Relaxed structures from a DFT study of Cl on O's site in amorphous In2O3

They can include metastable forms and reference structures, such as a clean host or a free molecule. Learned potentials proposed many of the starting structures, and made any amorphous part.

A periodic cell (ClIn72O107, charge +1), relaxed in r2SCAN:
180
Lattice="13.4333 0 0 0 13.4333 0 0 0 13.4333" pbc="T T T"
In 13.083 8.05 0.01
In 9.899 6.748 0.149
O 11.884 0.36 0.226
O 6.795 3.101 0.24
In 2.011 10.782 0.165
In 7.474 1.163 0.294
In 9.81 10.176 0.312
O 1.042 3.98 0.447
O 5.548 7.402 0.372
O 3.931 4.713 0.76
In 12.531 4.763 0.845
In 12.567 11.785 0.878
O 3.021 12.432 0.884
O 11.164 8.366 1.006
O 0.479 9.636 1.106
In 7.929 4.462 1.322
O 5.953 13.399 1.285
In 2.762 2.939 1.425
In 7.254 8.363 1.404
O 6.022 10.154 1.425
In 10.404 1.297 1.487
O 1.107 1.447 1.517
O 3.402 9.643 1.523
In 7.451 11.793 1.74
O 8.419 6.576 1.755
O 11.994 2.746 1.873
O 0.094 6.522 1.906
O 10.847 11.275 1.889
O 10.898 5.426 1.952
O 8.591 0.334 2.1
In 4.865 6.269 2.073
In 1.902 8.279 2.06
O 8.55 9.915 2.079
O 9.177 3.045 2.328
O 0.427 12.129 2.525
O 6.345 4.932 2.634
In 2.159 13.265 2.569
In 11.575 7.247 2.736
O 3.556 1.487 2.79
O 2.969 6.637 2.836
In 4.679 10.477 3.044
In 5.294 0.4 3.324
In 0.102 2.255 3.271
O 1.853 3.59 3.253
O 6.278 7.683 3.307
O 6.393 2.166 3.353
In 10.707 3.967 3.547
In 1.165 5.601 3.501
In 10.166 10.103 3.452
O 6.331 11.902 3.572
O 3.601 12.193 3.802
Cl 11.345 0.371 3.88
In 8.305 1.646 3.896
O 10.012 7.993 3.94
In 8.143 6.8 4.006
O 1.365 8.822 4.013
O 12.726 3.91 4.298
O 12.066 10.289 4.351
In 13.08 12.05 4.398
O 1.145 0.811 4.458
In 6.047 3.978 4.461
O 12.524 6.874 4.509
In 3.042 2.363 4.67
O 9.527 5.307 4.734
O 9.878 2.584 4.936
O 4.669 9.466 4.867
O 9.12 10.844 5.013
O 4.144 4.069 5.206
In 13.012 8.761 5.247
O 7.88 0.29 5.424
O 4.58 0.971 5.385
In 7.311 11.749 5.413
O 1.464 5.611 5.468
O 6.779 5.753 5.474
In 2.741 8.881 5.527
In 5.854 7.838 5.614
In 10.793 6.652 5.807
O 7.186 2.929 5.891
O 7.983 8.055 5.909
In 3.675 12.343 5.954
In 0.196 4.121 6.313
O 1.954 2.737 6.449
O 13.013 12.498 6.388
In 10.732 1.702 6.532
O 3.843 7.347 6.511
O 2.42 10.727 6.472
In 8.386 4.384 6.617
In 3.208 5.329 6.552
In 0.72 0.785 6.707
In 6.391 1.096 6.662
O 11.262 8.513 6.671
In 9.319 9.592 6.67
O 5.593 12.178 6.697
O 0.89 8.516 6.789
O 12.679 2.31 6.929
O 12.244 5.545 6.954
O 2.609 0.084 7.304
O 7.774 10.96 7.321
O 9.52 5.971 7.426
O 9.836 3.157 7.843
In 3.262 1.914 7.905
O 1.485 5.223 7.939
O 6.026 8.224 7.859
O 10.434 0.266 7.979
In 0.356 6.933 8.023
In 7.777 7.085 8.108
O 10.457 10.909 8.081
O 5.271 2.163 8.15
In 1.52 10.102 8.277
In 12.092 12.226 8.313
In 6.003 10.719 8.374
O 7.583 0.656 8.469
In 11.002 4.862 8.519
O 4.085 5.226 8.532
O 7.317 4.945 8.556
O 9.105 8.583 8.608
In 4.128 7.827 8.712
In 8.882 12.109 8.744
O 0.205 0.41 8.821
In 11.211 8.846 8.859
O 12.916 10.222 8.93
O 4.177 9.965 8.981
O 1.973 8.116 9.09
In 5.598 4.054 9.306
O 12.162 6.954 9.307
In 9.322 1.627 9.356
O 2.131 2.703 9.434
O 12.787 4.136 9.505
In 12.997 2.143 9.733
O 5.54 12.362 9.741
In 2.332 4.841 9.777
O 1.851 11.362 9.861
In 6.132 0.928 9.986
O 7.716 10.714 9.987
O 7.684 7.049 10.391
O 10.339 5.003 10.518
O 12.177 12.457 10.476
O 11.082 1.741 10.629
In 3.803 11.387 10.575
O 9.013 13.158 10.571
O 5.008 2.538 10.706
O 8.329 2.934 10.667
In 8.197 5.041 10.706
O 3.946 7.149 10.727
In 8.53 8.944 10.804
In 0.91 12.924 10.808
O 10.637 9.245 10.85
In 12.45 5.617 10.982
O 1.134 5.984 11.119
In 12.398 10.458 11.148
In 2.04 8.101 11.231
In 2.844 2.037 11.305
O 6.09 5.03 11.312
O 3.089 13.381 11.312
O 0.694 1.53 11.522
O 3.158 4.177 11.603
In 5.847 7.11 11.609
O 0.09 8.802 11.587
In 7.024 11.828 11.59
O 6.299 9.117 11.72
In 10.68 13.273 11.833
In 10.115 3.22 11.933
O 6.424 0.434 12.033
O 3.058 9.803 12.038
O 5.061 11.507 12.357
O 12.076 3.578 12.586
In 5.115 3.653 12.624
O 0.468 11.767 12.591
O 11.175 11.295 12.675
O 8.999 4.938 12.894
O 11.957 6.339 12.855
O 9.477 1.479 13.035
In 2.25 5.451 12.996
O 8.744 8.445 12.986
O 3.788 1.99 13.245
In 4.854 9.557 13.207
O 8.293 11.694 13.242
In 4.465 13.373 13.153
In 13.257 1.967 13.376
O 1.865 7.432 13.383

A periodic cell (ClIn72O107, charge +1), relaxed in HSE06:
180
Lattice="13.4333 0 0 0 13.4333 0 0 0 13.4333" pbc="T T T"
In 13.105 8.033 0.024
O 11.872 0.36 0.225
O 6.802 3.098 0.226
In 9.915 6.747 0.158
In 2.012 10.777 0.168
In 7.476 1.163 0.277
In 9.81 10.186 0.323
O 1.044 3.974 0.442
O 5.562 7.403 0.365
O 3.925 4.697 0.736
In 12.537 4.75 0.843
In 12.56 11.806 0.876
O 2.999 12.433 0.896
O 11.197 8.322 1.014
O 0.521 9.606 1.115
In 7.934 4.459 1.308
O 5.953 13.409 1.286
In 2.763 2.919 1.412
In 7.266 8.36 1.411
O 6.017 10.143 1.448
In 10.398 1.333 1.465
O 1.109 1.447 1.517
O 3.411 9.651 1.53
O 8.423 6.563 1.736
In 7.426 11.789 1.738
O 11.998 2.725 1.882
O 0.108 6.489 1.935
O 10.882 11.212 1.892
O 10.916 5.406 1.955
In 4.896 6.255 2.043
O 8.598 0.347 2.079
In 1.927 8.284 2.065
O 8.546 9.927 2.071
O 9.179 3.058 2.322
O 0.396 12.152 2.544
O 6.332 4.896 2.607
In 2.146 13.259 2.586
In 11.582 7.212 2.747
O 3.55 1.475 2.792
O 3.009 6.642 2.79
In 4.678 10.472 3.062
O 1.862 3.582 3.231
In 5.291 0.41 3.329
In 0.106 2.266 3.266
O 6.313 7.655 3.286
O 6.402 2.159 3.385
In 1.258 5.593 3.461
In 10.152 10.083 3.459
In 10.697 3.966 3.558
O 6.322 11.914 3.575
O 3.587 12.177 3.818
Cl 11.308 0.362 3.881
In 8.313 1.628 3.867
O 10.004 7.991 3.904
In 8.16 6.812 4.011
O 1.379 8.773 4.029
O 12.7 3.884 4.296
O 12.048 10.28 4.374
In 13.009 12.054 4.394
O 1.15 0.85 4.452
In 6.046 3.983 4.454
O 12.481 6.886 4.539
In 3.04 2.364 4.668
O 9.536 5.317 4.747
O 4.661 9.395 4.837
O 9.858 2.567 4.922
O 9.085 10.824 5.005
O 4.137 4.082 5.17
In 13.007 8.752 5.237
O 7.847 0.314 5.415
O 4.582 0.976 5.378
O 1.466 5.589 5.433
O 6.782 5.756 5.447
In 7.312 11.777 5.415
In 2.741 8.873 5.545
In 5.858 7.805 5.625
In 10.783 6.654 5.835
O 7.151 2.971 5.929
O 7.983 8.054 5.908
In 3.663 12.359 5.958
In 0.174 4.143 6.275
O 1.963 2.77 6.445
O 13.031 12.498 6.381
In 10.732 1.73 6.525
In 3.191 5.308 6.547
O 3.81 7.329 6.535
O 2.483 10.7 6.523
In 8.362 4.405 6.635
In 0.704 0.804 6.696
In 6.388 1.132 6.663
O 11.225 8.523 6.668
In 9.289 9.599 6.672
O 5.581 12.176 6.68
O 0.859 8.536 6.795
O 12.679 2.323 6.872
O 12.227 5.537 6.974
O 2.593 0.122 7.266
O 7.772 10.998 7.334
O 9.508 5.965 7.445
O 9.831 3.161 7.837
O 6.014 8.13 7.829
In 3.248 1.939 7.896
O 1.466 5.251 7.927
O 10.437 0.288 7.959
In 0.367 6.955 8.031
In 7.783 7.089 8.135
O 10.456 10.933 8.067
O 5.251 2.126 8.17
In 1.481 10.125 8.276
In 12.086 12.254 8.31
In 6.006 10.821 8.378
O 7.58 0.668 8.482
In 10.998 4.836 8.522
O 4.037 5.066 8.506
O 7.307 4.95 8.579
O 9.09 8.604 8.608
In 4.125 7.889 8.703
O 0.18 0.43 8.813
In 11.201 8.876 8.833
In 8.898 12.111 8.763
O 12.903 10.252 8.931
O 4.265 9.982 9.027
O 1.981 8.171 9.092
In 5.602 4.04 9.314
O 12.184 7.007 9.299
In 9.332 1.626 9.354
O 2.115 2.666 9.447
O 12.776 4.132 9.535
In 13.012 2.146 9.773
In 2.302 4.796 9.754
O 1.872 11.385 9.843
O 5.521 12.383 9.765
In 6.137 0.924 9.995
O 7.722 10.738 10.015
O 7.697 7.06 10.409
O 10.35 5.031 10.509
O 12.197 12.449 10.484
O 11.093 1.747 10.624
In 3.8 11.383 10.593
O 9.062 13.178 10.552
O 5.032 2.535 10.718
O 8.375 2.959 10.656
In 8.203 5.051 10.72
O 3.97 7.174 10.685
In 8.539 8.956 10.809
O 10.635 9.268 10.814
In 0.908 12.91 10.818
In 12.452 5.676 10.948
O 1.147 5.986 11.083
In 2.044 8.094 11.23
In 12.382 10.45 11.155
In 2.854 2.021 11.308
O 6.092 5.042 11.318
O 3.083 13.372 11.336
O 0.699 1.509 11.539
O 3.144 4.158 11.583
In 5.848 7.124 11.596
O 0.101 8.819 11.615
In 7 11.803 11.621
O 6.317 9.119 11.763
In 10.703 13.285 11.822
In 10.13 3.229 11.922
O 6.437 0.41 12.033
O 3.06 9.791 12.054
O 5.044 11.504 12.374
O 12.063 3.536 12.626
In 5.118 3.654 12.619
O 0.467 11.761 12.611
O 11.165 11.303 12.675
O 11.986 6.321 12.848
O 9.016 4.946 12.888
O 9.476 1.492 13.025
In 2.243 5.425 12.973
O 8.791 8.455 12.985
O 3.797 1.982 13.24
In 4.857 9.554 13.226
In 4.453 13.364 13.175
O 8.271 11.678 13.256
In 13.257 1.953 13.387
O 1.865 7.397 13.369
